Relaxed crystal structures

V2Pt (Cmcm), relaxed in r2SCAN:
{"group": "Cmcm", "cell": {"a": 3.857, "b": 12.212, "c": 3.583}, "sites": [["V", "4c", 0, 0.0771, 0.25], ["V", "4c", 0, 0.7533, 0.25], ["Pt", "4c", 0, 0.4142, 0.25]]}

VSiAs (Pnma), relaxed in PBEsol:
{"group": "Pnma", "cell": {"a": 6.093, "b": 3.36, "c": 8.189}, "sites": [["V", "4c", 0.2469, 0.25, 0.3332], ["As", "4c", 0.0787, 0.25, 0.639], ["Si", "4c", 0.1257, 0.25, 0.0406]]}

VWHg (Pbcm), relaxed in r2SCAN:
{"group": "Pbcm", "cell": {"a": 2.784, "b": 17.081, "c": 4.331}, "sites": [["V", "4d", 0.0021, 0.1112, 0.25], ["W", "4d", 0.3429, 0.4644, 0.25], ["Hg", "4d", 0.4894, 0.8015, 0.25]]}

VWHg (P4/nmm), relaxed in r2SCAN:
{"group": "P4/nmm", "origin": 2, "cell": {"a": 3.155, "c": 10.289}, "sites": [["W", "2c", 0.25, 0.25, 0.0773], ["V", "2c", 0.25, 0.25, 0.7848], ["Hg", "2c", 0.25, 0.25, 0.394]]}

V2Ga (P4/nmm), relaxed in r2SCAN:
{"group": "P4/nmm", "origin": 2, "cell": {"a": 3.221, "c": 8.373}, "sites": [["V", "2c", 0.25, 0.25, 0.087], ["V", "2c", 0.25, 0.25, 0.7609], ["Ga", "2c", 0.25, 0.25, 0.4142]]}

VRuSi (Pnma), relaxed in r2SCAN:
{"group": "Pnma", "cell": {"a": 5.854, "b": 3.972, "c": 7.051}, "sites": [["V", "4c", 0.0142, 0.25, 0.6873], ["Ru", "4c", 0.1654, 0.25, 0.0525], ["Si", "4c", 0.7665, 0.25, 0.1226]]}

V2O (P21/c), relaxed in r2SCAN:
{"group": "P2_1/c", "cell": {"a": 2.649, "b": 9.941, "c": 5.306, "beta": 114.59}, "sites": [["V", "4e", 0.0022, 0.2045, 0.3124], ["V", "4e", 0.4702, 0.5491, 0.7723], ["O", "4e", 0.2543, 0.1228, 0.0339]]}

V2O (P21/c), no spin, relaxed in r2SCAN:
{"group": "P2_1/c", "cell": {"a": 2.628, "b": 10.024, "c": 5.341, "beta": 116.75}, "sites": [["V", "4e", -0.0123, 0.2147, 0.3011], ["V", "4e", 0.4551, 0.5353, 0.7848], ["O", "4e", 0.2421, 0.1243, 0.0369]]}

VRu2 (Pnma), relaxed in r2SCAN:
{"group": "Pnma", "cell": {"a": 5.207, "b": 4.038, "c": 7.674}, "sites": [["V", "4c", 0.1867, 0.25, 0.102], ["Ru", "4c", 0.6712, 0.25, 0.0621], ["Ru", "4c", 0.0394, 0.25, 0.7792]]}

HfVSi (Pnma), relaxed in PBEsol:
{"group": "Pnma", "cell": {"a": 6.715, "b": 3.475, "c": 7.991}, "sites": [["Hf", "4c", 0.0474, 0.25, 0.6668], ["V", "4c", 0.1233, 0.25, 0.0581], ["Si", "4c", 0.7559, 0.25, 0.1372]]}
